Relaxed structures from a DFT study of an adlayer of CH3 on Co/Si-terminated CoSi2(110)

They can include metastable forms and reference structures, such as a clean host or a free molecule. Learned potentials proposed many of the starting structures, and made any amorphous part.

A slab (C14Co30H42Si60), relaxed in rev-vdW-DF2 with the first 54 atoms held:
146
Lattice="11.3475 0 0 -3.7825 10.6985 0 0 0 22.5" pbc="T T F"
Co 0 0 6
Si 6.935 0.446 6
Si 9.456 1.337 6
Co 5.043 1.783 6
Si 0.63 2.229 6
Si 3.152 3.12 6
Co -1.261 3.566 6
Si 5.674 4.012 6
Si 8.195 4.904 6
Co 3.783 5.349 6
Si -0.63 5.795 6
Si 1.891 6.687 6
Co -2.522 7.132 6
Si 4.413 7.578 6
Si 6.935 8.47 6
Co 2.522 8.915 6
Si -1.891 9.361 6
Si 0.63 10.253 6
Si 1.261 0.446 7.891
Co 8.195 0.892 7.891
Si 3.783 1.337 7.891
Si 6.304 2.229 7.891
Co 1.891 2.675 7.891
Si 8.826 3.12 7.891
Si 0 4.012 7.891
Co 6.935 4.458 7.891
Si 2.522 4.904 7.891
Si 5.043 5.795 7.891
Co 0.63 6.241 7.891
Si 7.565 6.687 7.891
Si -1.261 7.578 7.891
Co 5.674 8.024 7.891
Si 1.261 8.47 7.891
Si 3.782 9.361 7.891
Co -0.63 9.807 7.891
Si 6.304 10.253 7.891
Co 0 0 9.783
Si 6.935 0.446 9.783
Si 9.456 1.337 9.783
Co 5.043 1.783 9.783
Si 0.63 2.229 9.783
Si 3.152 3.12 9.783
Co -1.261 3.566 9.783
Si 5.674 4.012 9.783
Si 8.195 4.904 9.783
Co 3.783 5.349 9.783
Si -0.63 5.795 9.783
Si 1.891 6.687 9.783
Co -2.522 7.132 9.783
Si 4.413 7.578 9.783
Si 6.935 8.47 9.783
Co 2.522 8.915 9.783
Si -1.891 9.361 9.783
Si 0.63 10.253 9.783
Si 2.37 4.968 11.476
Si 7.485 6.56 11.503
Si 1.291 0.543 11.599
Co 8.231 0.804 11.614
Si 3.759 1.363 11.595
Si 8.822 3.084 11.622
Si 6.291 2.15 11.682
Si -0.067 4.07 11.717
Si 5.055 5.732 11.685
Co 0.529 6.325 11.683
Si -1.359 7.678 11.707
Si 1.281 8.489 11.683
Si 3.854 9.211 11.679
Si 6.367 10.163 11.704
Co 6.9 4.324 11.756
Co 1.952 2.806 11.915
Co -0.601 9.863 11.991
Co 5.781 7.945 12.093
Co 3.663 4.999 13.244
Si 6.875 0.217 13.264
Si 9.581 1.434 13.278
Si 2.013 6.634 13.342
Co 8.471 7.247 13.31
Co 0.093 0.18 13.414
Co 5.002 1.461 13.419
Si 8.216 5.012 13.406
Si -0.854 5.898 13.463
Si 0.523 2.372 13.573
Si 5.608 3.726 13.643
Co 10.019 3.663 13.719
Co 2.639 8.696 13.742
Si 0.816 9.984 13.713
Si 4.436 7.106 13.789
Si -2.001 9.308 13.809
Si 3.295 2.848 13.858
Si 6.896 8.826 13.911
H 1.239 4.6 14.515
H 7.639 1.979 14.718
C 2.009 5.356 14.681
H 5.016 10.376 14.655
C 8.72 2.114 14.82
H 3.008 4.792 14.772
H -0.154 7.724 14.831
C 3.94 10.222 14.796
H 3.91 9.101 14.924
H 8.785 3.234 14.965
C 7.732 5.969 14.96
H 8.015 7.078 14.989
H 6.662 5.954 15.104
C -0.501 6.729 15.105
H 0.22 0.326 15.15
C 0.763 1.327 15.155
H 4.872 1.439 15.191
C 4.582 0.35 15.314
H 1.789 1.114 15.421
C 6.095 3.686 15.55
C -0.785 4.005 15.725
H 1.982 5.705 15.718
H -1.408 6.827 15.7
C 4.606 6.804 15.724
C 1.974 8.35 15.726
H 3.622 0.378 15.822
H 9.083 1.684 15.764
C 3.01 2.959 15.821
H 7.156 3.796 15.772
H 0.245 6.276 15.751
C 6.593 8.942 15.849
C -1.706 9.289 15.762
H 3.615 10.642 15.757
H 8.248 5.587 15.852
H 0.263 1.832 15.991
H 5.781 2.738 16.005
H 0.231 4.323 15.963
H 4.016 5.921 15.991
H 0.942 8.584 15.982
H 1.563 10.659 15.993
H 2.003 3.293 16.086
H 5.571 4.487 16.085
H 5.607 6.648 16.121
H 2.154 7.336 16.074
H 5.546 9.024 16.134
H -0.685 9.113 16.099
H 3.716 3.704 16.207
H -1.465 4.74 16.175
H -2.307 8.473 16.174
H 7.092 9.834 16.247
H -0.957 3.063 16.256
H 4.184 7.638 16.294
H 2.591 9.012 16.345
H -2.046 10.203 16.257
H 3.201 2.042 16.384
H 7.006 8.083 16.393

A slab (C14Co30H42Si60), relaxed in rev-vdW-DF2 with the first 54 atoms held:
146
Lattice="11.3475 0 0 -3.7825 10.6985 0 0 0 22.5" pbc="T T F"
Co 0 0 6
Si 6.935 0.446 6
Si 9.456 1.337 6
Co 5.043 1.783 6
Si 0.63 2.229 6
Si 3.152 3.12 6
Co -1.261 3.566 6
Si 5.674 4.012 6
Si 8.195 4.904 6
Co 3.783 5.349 6
Si -0.63 5.795 6
Si 1.891 6.687 6
Co -2.522 7.132 6
Si 4.413 7.578 6
Si 6.935 8.47 6
Co 2.522 8.915 6
Si -1.891 9.361 6
Si 0.63 10.253 6
Si 1.261 0.446 7.891
Co 8.195 0.892 7.891
Si 3.783 1.337 7.891
Si 6.304 2.229 7.891
Co 1.891 2.675 7.891
Si 8.826 3.12 7.891
Si 0 4.012 7.891
Co 6.935 4.458 7.891
Si 2.522 4.904 7.891
Si 5.043 5.795 7.891
Co 0.63 6.241 7.891
Si 7.565 6.687 7.891
Si -1.261 7.578 7.891
Co 5.674 8.024 7.891
Si 1.261 8.47 7.891
Si 3.782 9.361 7.891
Co -0.63 9.807 7.891
Si 6.304 10.253 7.891
Co 0 0 9.783
Si 6.935 0.446 9.783
Si 9.456 1.337 9.783
Co 5.043 1.783 9.783
Si 0.63 2.229 9.783
Si 3.152 3.12 9.783
Co -1.261 3.566 9.783
Si 5.674 4.012 9.783
Si 8.195 4.904 9.783
Co 3.783 5.349 9.783
Si -0.63 5.795 9.783
Si 1.891 6.687 9.783
Co -2.522 7.132 9.783
Si 4.413 7.578 9.783
Si 6.935 8.47 9.783
Co 2.522 8.915 9.783
Si -1.891 9.361 9.783
Si 0.63 10.253 9.783
Si 1.333 0.521 11.506
Si 5.116 5.871 11.505
Si 8.771 3.076 11.6
Si 0.023 4.003 11.617
Si 1.207 8.425 11.6
Si 3.806 9.353 11.617
Si 3.825 1.336 11.716
Si 6.266 2.176 11.719
Co 1.988 2.704 11.744
Si 2.533 4.889 11.656
Si 7.607 6.684 11.716
Si -1.299 7.525 11.719
Co 5.771 8.053 11.744
Si 6.315 10.239 11.656
Co 8.214 0.871 11.763
Co 0.649 6.22 11.763
Co 6.762 4.4 11.923
Co -0.802 9.75 11.923
Si 0.537 2.084 13.274
Co 4.004 5.197 13.283
Si 4.32 7.434 13.275
Co -3.562 10.546 13.283
Co 10.056 3.409 13.443
Si 8.335 4.829 13.358
Co 2.492 8.759 13.443
Si 0.772 10.179 13.357
Si 6.911 0.284 13.467
Si -0.654 5.633 13.467
Si 9.634 1.153 13.618
Co 5.108 1.563 13.632
Si 2.07 6.503 13.617
Co 8.89 6.912 13.632
Si 3.283 3.052 13.75
Si 7.065 8.401 13.75
Si 5.662 3.72 13.946
Si -1.904 9.068 13.945
H 2.137 1.002 14.827
C 1.062 1.166 14.825
H 7.813 2.671 14.751
C 8.556 3.469 14.844
H 1.014 4.424 14.789
H 5.921 6.35 14.825
C 4.846 6.515 14.825
H 0.248 8.021 14.751
C 0.992 8.818 14.844
H 4.795 9.774 14.791
H 0.562 0.133 14.945
H -0.387 3.407 14.92
C -0.063 4.51 14.884
H 4.345 5.483 14.946
H 3.393 8.758 14.922
C 3.719 9.86 14.885
H 7.97 4.358 15.18
H 0.405 9.708 15.178
C 9.519 0.969 15.576
C 1.955 6.318 15.575
C 5.408 1.273 15.66
C 2.814 3.093 15.655
H 9.156 3.34 15.748
C -2.157 6.621 15.66
C 6.597 8.442 15.655
H 1.59 8.69 15.75
H 0.749 1.603 15.779
C 6.027 4.139 15.85
H 4.534 6.952 15.78
C -1.538 9.487 15.847
H 1.786 3.345 15.911
H -0.353 4.864 15.88
H 2.286 5.346 15.939
H 5.568 8.694 15.911
H 3.429 10.215 15.881
H 6.068 10.695 15.941
H 5.144 0.272 16.027
H 8.524 1.16 15.991
H 6.457 1.42 15.957
H 10.194 1.718 16.006
H 6.584 5.071 16.015
H 8.927 5.62 16.026
H 0.961 6.509 15.99
H -1.108 6.768 15.956
H 2.631 7.067 16.004
H -0.98 10.418 16.013
H 3.033 2.135 16.135
H 3.455 3.838 16.135
H 6.815 7.484 16.136
H 7.237 9.188 16.135
H 4.829 1.984 16.248
H 8.611 7.331 16.247
H 6.563 3.336 16.36
H 5.079 4.268 16.384
H -1.003 8.684 16.358
H -2.485 9.617 16.382

A slab (C14Co30H42Si60), relaxed in rev-vdW-DF2 with the first 54 atoms held:
146
Lattice="11.3475 0 0 -3.7825 10.6985 0 0 0 22.5" pbc="T T F"
Co 0 0 6
Si 6.935 0.446 6
Si 9.456 1.337 6
Co 5.043 1.783 6
Si 0.63 2.229 6
Si 3.152 3.12 6
Co -1.261 3.566 6
Si 5.674 4.012 6
Si 8.195 4.904 6
Co 3.783 5.349 6
Si -0.63 5.795 6
Si 1.891 6.687 6
Co -2.522 7.132 6
Si 4.413 7.578 6
Si 6.935 8.47 6
Co 2.522 8.915 6
Si -1.891 9.361 6
Si 0.63 10.253 6
Si 1.261 0.446 7.891
Co 8.195 0.892 7.891
Si 3.783 1.337 7.891
Si 6.304 2.229 7.891
Co 1.891 2.675 7.891
Si 8.826 3.12 7.891
Si 0 4.012 7.891
Co 6.935 4.458 7.891
Si 2.522 4.904 7.891
Si 5.043 5.795 7.891
Co 0.63 6.241 7.891
Si 7.565 6.687 7.891
Si -1.261 7.578 7.891
Co 5.674 8.024 7.891
Si 1.261 8.47 7.891
Si 3.782 9.361 7.891
Co -0.63 9.807 7.891
Si 6.304 10.253 7.891
Co 0 0 9.783
Si 6.935 0.446 9.783
Si 9.456 1.337 9.783
Co 5.043 1.783 9.783
Si 0.63 2.229 9.783
Si 3.152 3.12 9.783
Co -1.261 3.566 9.783
Si 5.674 4.012 9.783
Si 8.195 4.904 9.783
Co 3.783 5.349 9.783
Si -0.63 5.795 9.783
Si 1.891 6.687 9.783
Co -2.522 7.132 9.783
Si 4.413 7.578 9.783
Si 6.935 8.47 9.783
Co 2.522 8.915 9.783
Si -1.891 9.361 9.783
Si 0.63 10.253 9.783
Si 2.369 4.968 11.476
Si 7.484 6.56 11.503
Si 1.291 0.543 11.6
Co 8.23 0.804 11.614
Si 3.759 1.363 11.594
Si 8.822 3.084 11.622
Si 6.29 2.149 11.682
Si -0.067 4.07 11.717
Si 5.055 5.731 11.684
Co 0.529 6.325 11.684
Si -1.359 7.678 11.707
Si 1.281 8.489 11.683
Si 3.854 9.21 11.679
Si 6.366 10.162 11.703
Co 6.899 4.323 11.756
Co 1.952 2.806 11.914
Co -0.601 9.864 11.992
Co 5.781 7.944 12.093
Co 3.663 4.998 13.243
Si 6.875 0.216 13.264
Si 9.58 1.433 13.278
Si 2.013 6.633 13.341
Co 8.471 7.246 13.309
Co 0.092 0.179 13.414
Co 5.001 1.459 13.419
Si 8.216 5.012 13.405
Si -0.854 5.898 13.463
Si 0.523 2.371 13.572
Si 5.608 3.725 13.643
Co 10.019 3.663 13.719
Co 2.639 8.694 13.743
Si 0.817 9.983 13.715
Si 4.437 7.104 13.789
Si -2.001 9.307 13.808
Si 3.294 2.847 13.857
Si 6.896 8.825 13.912
H 1.24 4.598 14.514
H 7.638 1.979 14.717
C 2.01 5.354 14.68
H 5.016 10.376 14.656
C 8.72 2.114 14.82
H 3.01 4.791 14.772
H -0.152 7.722 14.832
C 3.94 10.222 14.796
H 3.911 9.101 14.924
H 8.785 3.234 14.965
C 7.734 5.968 14.96
H 8.017 7.077 14.989
H 6.664 5.953 15.105
C -0.5 6.727 15.106
H 0.217 0.327 15.15
C 0.764 1.326 15.154
H 4.868 1.439 15.192
C 4.582 0.349 15.315
H 1.791 1.111 15.417
C 6.095 3.685 15.551
C -0.783 4.003 15.724
H 1.983 5.703 15.717
H -1.407 6.826 15.701
C 4.606 6.804 15.723
C 1.974 8.349 15.726
H 3.622 0.375 15.824
H 9.082 1.684 15.764
C 3.009 2.957 15.821
H 7.156 3.797 15.773
H 0.246 6.273 15.751
C -1.706 9.287 15.761
H 3.615 10.641 15.756
H 8.251 5.585 15.852
C 6.594 8.94 15.851
H 0.268 1.831 15.99
H 5.783 2.736 16.005
H 0.233 4.321 15.962
H 4.013 5.924 15.992
H 0.943 8.584 15.982
H 1.564 10.661 15.994
H 2.003 3.293 16.086
H 5.57 4.485 16.085
H 5.606 6.644 16.12
H 2.153 7.335 16.075
H 5.548 9.028 16.136
H -0.684 9.111 16.099
H 3.717 3.701 16.207
H -1.463 4.737 16.176
H -2.307 8.471 16.173
H 7.099 9.829 16.249
H -0.955 3.061 16.255
H 4.187 7.639 16.292
H 2.592 9.011 16.346
H -2.047 10.201 16.257
H 3.199 2.04 16.383
H 7.002 8.078 16.395

A slab (C16Co30H48Si60), relaxed in rev-vdW-DF2 with the first 54 atoms held:
154
Lattice="11.3475 0 0 -3.7825 10.6985 0 0 0 22.5" pbc="T T F"
Co 0 0 6
Si 6.935 0.446 6
Si 9.456 1.337 6
Co 5.043 1.783 6
Si 0.63 2.229 6
Si 3.152 3.12 6
Co -1.261 3.566 6
Si 5.674 4.012 6
Si 8.195 4.904 6
Co 3.783 5.349 6
Si -0.63 5.795 6
Si 1.891 6.687 6
Co -2.522 7.132 6
Si 4.413 7.578 6
Si 6.935 8.47 6
Co 2.522 8.915 6
Si -1.891 9.361 6
Si 0.63 10.253 6
Si 1.261 0.446 7.891
Co 8.195 0.892 7.891
Si 3.783 1.337 7.891
Si 6.304 2.229 7.891
Co 1.891 2.675 7.891
Si 8.826 3.12 7.891
Si 0 4.012 7.891
Co 6.935 4.458 7.891
Si 2.522 4.904 7.891
Si 5.043 5.795 7.891
Co 0.63 6.241 7.891
Si 7.565 6.687 7.891
Si -1.261 7.578 7.891
Co 5.674 8.024 7.891
Si 1.261 8.47 7.891
Si 3.782 9.361 7.891
Co -0.63 9.807 7.891
Si 6.304 10.253 7.891
Co 0 0 9.783
Si 6.935 0.446 9.783
Si 9.456 1.337 9.783
Co 5.043 1.783 9.783
Si 0.63 2.229 9.783
Si 3.152 3.12 9.783
Co -1.261 3.566 9.783
Si 5.674 4.012 9.783
Si 8.195 4.904 9.783
Co 3.783 5.349 9.783
Si -0.63 5.795 9.783
Si 1.891 6.687 9.783
Co -2.522 7.132 9.783
Si 4.413 7.578 9.783
Si 6.935 8.47 9.783
Co 2.522 8.915 9.783
Si -1.891 9.361 9.783
Si 0.63 10.253 9.783
Si 1.292 0.473 11.588
Si 6.335 2.222 11.616
Co 6.918 4.474 11.616
Si 2.515 4.876 11.611
Co 0.628 6.234 11.618
Si 1.243 8.439 11.609
Co 8.242 0.932 11.725
Si 3.797 1.354 11.657
Si 8.867 3.146 11.671
Si 0.011 3.987 11.657
Si 5.027 5.816 11.659
Si 7.541 6.751 11.689
Si -1.333 7.574 11.679
Si 3.782 9.359 11.668
Si 6.336 10.223 11.709
Co -0.675 9.764 11.772
Co 1.901 2.667 11.874
Co 5.68 8.038 11.978
Si 0.838 10.276 13.239
Si 5.52 3.864 13.275
Si 8.241 4.968 13.314
Si -0.72 5.761 13.305
Si 2.017 6.747 13.301
Co 0.097 0.09 13.392
Si 6.915 0.438 13.399
Co 3.733 5.251 13.464
Si 9.571 1.374 13.589
Co 5.121 1.702 13.621
Si 0.513 2.311 13.582
Co 2.48 8.878 13.621
Co -1.221 3.675 13.692
Co 8.75 7.065 13.689
Si -1.999 9.319 13.707
Si 3.228 3.022 13.782
Si 4.367 7.436 13.75
Si 7.02 8.572 13.84
H 7.459 2.911 14.314
H 0.069 7.811 14.313
H 2.771 0.708 14.377
H 4.912 9.976 14.51
C 8.129 3.707 14.647
C -0.604 7.016 14.639
C 3.809 0.599 14.689
H 1.172 4.887 14.715
H 6.247 5.714 14.731
C 3.851 10.09 14.733
C 5.58 4.864 14.845
C 1.91 5.678 14.83
H 9.076 3.166 14.918
H -1.563 7.56 14.914
H 3.54 8.993 14.863
H 0.119 10.19 14.897
H 0.479 0.22 15.107
H 2.851 5.155 15.102
C 0.751 1.312 15.184
H 4.6 5.267 15.164
C 9.243 1.274 15.55
H 1.75 1.299 15.586
C 5.836 1.878 15.605
H 7.864 4.082 15.639
C 1.737 8.732 15.634
H 3.957 0.891 15.725
C -0.565 4.06 15.698
H 5.856 4.245 15.706
H 1.716 6.278 15.727
C 8.298 6.424 15.663
H -0.365 6.676 15.652
C 4.498 7.29 15.747
C 6.704 8.95 15.74
C -1.603 9.408 15.691
H 8.201 1.421 15.819
H 6.764 2.401 15.828
C 2.935 3.161 15.751
H 3.666 10.405 15.761
H -0.28 5.083 15.92
H 8.989 5.608 15.876
H 0.824 8.189 15.85
H 9.585 0.34 15.989
H 0.084 1.661 15.966
H 1.956 3.556 16.022
H 7.295 6.111 15.955
H -0.629 9.037 16.01
H 5.71 9.307 15.974
H 1.636 9.75 16.032
H 5.918 0.882 16.06
H 9.796 2.063 16.054
H 0.254 3.438 16.059
H 3.697 6.625 16.084
H 5.438 6.871 16.099
H 7.395 9.717 16.088
H 5.053 2.405 16.154
H 3.684 3.851 16.162
H 2.506 8.252 16.243
H -2.332 8.762 16.177
H -1.716 10.385 16.16
H 3.058 2.236 16.32
H 4.36 8.222 16.298
H 9.933 3.856 16.367
H 8.576 7.227 16.351
H 6.875 8.075 16.366

A slab (C16Co30H48Si60), relaxed in rev-vdW-DF2 with the first 54 atoms held:
154
Lattice="11.3475 0 0 -3.7825 10.6985 0 0 0 22.5" pbc="T T F"
Co 0 0 6
Si 6.935 0.446 6
Si 9.456 1.337 6
Co 5.043 1.783 6
Si 0.63 2.229 6
Si 3.152 3.12 6
Co -1.261 3.566 6
Si 5.674 4.012 6
Si 8.195 4.904 6
Co 3.783 5.349 6
Si -0.63 5.795 6
Si 1.891 6.687 6
Co -2.522 7.132 6
Si 4.413 7.578 6
Si 6.935 8.47 6
Co 2.522 8.915 6
Si -1.891 9.361 6
Si 0.63 10.253 6
Si 1.261 0.446 7.891
Co 8.195 0.892 7.891
Si 3.783 1.337 7.891
Si 6.304 2.229 7.891
Co 1.891 2.675 7.891
Si 8.826 3.12 7.891
Si 0 4.012 7.891
Co 6.935 4.458 7.891
Si 2.522 4.904 7.891
Si 5.043 5.795 7.891
Co 0.63 6.241 7.891
Si 7.565 6.687 7.891
Si -1.261 7.578 7.891
Co 5.674 8.024 7.891
Si 1.261 8.47 7.891
Si 3.782 9.361 7.891
Co -0.63 9.807 7.891
Si 6.304 10.253 7.891
Co 0 0 9.783
Si 6.935 0.446 9.783
Si 9.456 1.337 9.783
Co 5.043 1.783 9.783
Si 0.63 2.229 9.783
Si 3.152 3.12 9.783
Co -1.261 3.566 9.783
Si 5.674 4.012 9.783
Si 8.195 4.904 9.783
Co 3.783 5.349 9.783
Si -0.63 5.795 9.783
Si 1.891 6.687 9.783
Co -2.522 7.132 9.783
Si 4.413 7.578 9.783
Si 6.935 8.47 9.783
Co 2.522 8.915 9.783
Si -1.891 9.361 9.783
Si 0.63 10.253 9.783
Si 0.072 4.042 11.514
Si 6.267 10.19 11.538
Si 6.34 2.217 11.622
Si 2.523 4.897 11.642
Si 5.088 5.79 11.582
Co 0.64 6.288 11.616
Si 1.221 8.516 11.627
Si 3.72 1.38 11.663
Si 8.973 3.104 11.744
Co 6.993 4.404 11.661
Si 7.576 6.643 11.707
Si -1.325 7.562 11.685
Si 3.737 9.375 11.713
Co -0.707 9.787 11.711
Si 1.181 0.46 11.754
Co 8.295 0.925 11.845
Co 5.656 8.011 11.868
Co 1.769 2.668 12.111
Si 5.535 3.938 13.285
Si -0.675 5.751 13.325
Si 2.025 6.85 13.28
Si 6.78 0.505 13.392
Co 3.809 5.459 13.405
Si 0.651 10.309 13.358
Co 7.34 10.566 13.407
Co -0.803 3.58 13.481
Si 8.406 4.761 13.466
Co 5.031 1.834 13.606
Si 7.025 8.329 13.612
Si -2.066 9.31 13.555
Co 8.765 6.974 13.708
Si 4.317 7.677 13.728
Co 2.386 8.991 13.682
Si 9.553 1.527 13.834
Si 3.175 3.295 13.785
Si 0.624 1.929 14.039
H 2.585 0.738 14.396
H 0.023 7.814 14.37
H 7.515 2.898 14.584
H 6.329 5.843 14.554
H 4.734 10.168 14.637
C 3.638 0.635 14.664
H 1.335 4.995 14.71
C 5.522 5.128 14.703
C -0.607 6.984 14.694
H 3.933 1.73 14.831
C 1.989 5.847 14.846
H 4.634 5.804 14.848
C 3.676 10.283 14.827
C 7.931 3.819 14.996
H -1.575 7.446 15.023
H 3.326 9.213 15.016
H 2.964 5.459 15.177
C 6.771 9.329 15.213
H 7.142 10.393 15.172
C -0.56 4.162 15.474
C -1.687 9.446 15.47
C 5.768 1.964 15.603
H 8.79 3.577 15.597
H 5.766 9.393 15.591
H 3.781 0.309 15.693
H 7.21 4.254 15.675
H 5.555 4.666 15.692
H -1.187 5.015 15.722
H 1.686 6.459 15.701
H -0.285 6.578 15.658
C 8.119 6.595 15.717
C 4.584 7.584 15.736
C 1.633 8.804 15.708
H -0.648 9.283 15.726
C 9.234 1.353 15.785
H 6.832 1.933 15.763
C 3.08 3.433 15.778
H 3.447 10.684 15.815
H 0.429 4.387 15.874
H 7.078 6.373 15.942
H 0.721 8.253 15.912
H -2.005 10.391 15.885
C 0.916 1.637 15.958
H 5.579 7.247 16.032
H -2.248 8.694 16.009
H 7.387 8.899 16
H 5.408 2.876 16.084
H -0.933 3.361 16.102
H 2.113 3.77 16.148
H 3.819 4.169 16.11
H 8.7 5.742 16.073
H 3.856 6.872 16.147
H 1.517 9.823 16.099
H 9.391 0.349 16.173
H 5.357 1.112 16.16
H 1.934 1.378 16.229
H 8.267 1.678 16.158
H 0.271 0.832 16.317
H 9.964 1.968 16.302
H 3.326 2.518 16.322
H 2.409 8.33 16.32
H 4.407 8.519 16.279
H 8.382 7.415 16.395
H 0.663 2.522 16.544

A slab (C16Co30H48Si60), relaxed in rev-vdW-DF2 with the first 54 atoms held:
154
Lattice="11.3475 0 0 -3.7825 10.6985 0 0 0 22.5" pbc="T T F"
Co 0 0 6
Si 6.935 0.446 6
Si 9.456 1.337 6
Co 5.043 1.783 6
Si 0.63 2.229 6
Si 3.152 3.12 6
Co -1.261 3.566 6
Si 5.674 4.012 6
Si 8.195 4.904 6
Co 3.783 5.349 6
Si -0.63 5.795 6
Si 1.891 6.687 6
Co -2.522 7.132 6
Si 4.413 7.578 6
Si 6.935 8.47 6
Co 2.522 8.915 6
Si -1.891 9.361 6
Si 0.63 10.253 6
Si 1.261 0.446 7.891
Co 8.195 0.892 7.891
Si 3.783 1.337 7.891
Si 6.304 2.229 7.891
Co 1.891 2.675 7.891
Si 8.826 3.12 7.891
Si 0 4.012 7.891
Co 6.935 4.458 7.891
Si 2.522 4.904 7.891
Si 5.043 5.795 7.891
Co 0.63 6.241 7.891
Si 7.565 6.687 7.891
Si -1.261 7.578 7.891
Co 5.674 8.024 7.891
Si 1.261 8.47 7.891
Si 3.782 9.361 7.891
Co -0.63 9.807 7.891
Si 6.304 10.253 7.891
Co 0 0 9.783
Si 6.935 0.446 9.783
Si 9.456 1.337 9.783
Co 5.043 1.783 9.783
Si 0.63 2.229 9.783
Si 3.152 3.12 9.783
Co -1.261 3.566 9.783
Si 5.674 4.012 9.783
Si 8.195 4.904 9.783
Co 3.783 5.349 9.783
Si -0.63 5.795 9.783
Si 1.891 6.687 9.783
Co -2.522 7.132 9.783
Si 4.413 7.578 9.783
Si 6.935 8.47 9.783
Co 2.522 8.915 9.783
Si -1.891 9.361 9.783
Si 0.63 10.253 9.783
Si 1.291 0.474 11.588
Si 6.335 2.221 11.617
Co 6.918 4.472 11.617
Si 2.516 4.876 11.611
Co 0.629 6.234 11.618
Si 1.243 8.438 11.609
Co 8.242 0.932 11.725
Si 3.798 1.354 11.657
Si 8.868 3.145 11.67
Si 0.012 3.986 11.657
Si 5.027 5.814 11.659
Si 7.542 6.75 11.689
Si -1.334 7.573 11.68
Si 3.783 9.359 11.667
Si 6.337 10.223 11.709
Co -0.677 9.764 11.774
Co 1.903 2.667 11.873
Co 5.681 8.036 11.979
Si 0.839 10.275 13.239
Si 5.52 3.863 13.276
Si 8.242 4.967 13.314
Si -0.72 5.76 13.305
Si 2.017 6.746 13.301
Co 0.099 0.088 13.393
Si 6.916 0.437 13.399
Co 3.733 5.249 13.466
Si 9.572 1.372 13.589
Co 5.122 1.7 13.623
Si 0.514 2.308 13.581
Co 2.481 8.877 13.618
Co -1.219 3.673 13.692
Co 8.75 7.064 13.69
Si -1.999 9.315 13.71
Si 3.229 3.02 13.782
Si 4.368 7.433 13.75
Si 7.02 8.571 13.842
H 7.463 2.909 14.314
H 0.066 7.812 14.311
H 2.773 0.71 14.382
H 4.914 9.973 14.505
C 8.132 3.706 14.646
C -0.603 7.015 14.64
C 3.811 0.597 14.691
H 1.172 4.886 14.717
H 6.247 5.712 14.732
C 3.854 10.086 14.73
C 5.581 4.862 14.847
C 1.91 5.678 14.831
H 9.08 3.166 14.919
H -1.565 7.551 14.921
H 3.543 8.989 14.858
H 0.115 10.187 14.894
H 0.477 0.218 15.108
H 2.85 5.154 15.105
C 0.75 1.31 15.183
H 4.601 5.264 15.167
C 9.241 1.272 15.549
H 1.747 1.297 15.59
C 5.839 1.878 15.607
H 7.867 4.082 15.638
C 1.738 8.734 15.63
H 3.961 0.885 15.727
C -0.563 4.058 15.698
H 5.859 4.243 15.707
H 1.715 6.279 15.727
C 8.298 6.421 15.665
H -0.358 6.675 15.651
C 4.496 7.288 15.747
C 6.703 8.947 15.742
C -1.602 9.407 15.693
H 8.198 1.418 15.816
H 6.764 2.405 15.829
C 2.935 3.158 15.751
H 0.824 8.193 15.847
H 3.67 10.399 15.759
H -0.284 5.083 15.921
H 8.99 5.606 15.879
H 9.583 0.339 15.988
H 0.08 1.662 15.961
H 1.957 3.554 16.022
H 7.296 6.108 15.957
H -0.628 9.037 16.012
H 5.709 9.305 15.977
H 1.637 9.753 16.027
H 5.926 0.882 16.061
H 9.792 2.062 16.056
H 0.26 3.441 16.058
H 3.695 6.623 16.084
H 5.435 6.869 16.1
H 7.395 9.712 16.092
H 5.054 2.401 16.156
H 3.686 3.847 16.16
H 2.506 8.254 16.24
H -2.331 8.761 16.18
H -1.716 10.384 16.161
H 3.059 2.232 16.318
H 4.358 8.22 16.298
H 9.937 3.849 16.368
H 8.575 7.225 16.354
H 6.872 8.07 16.367
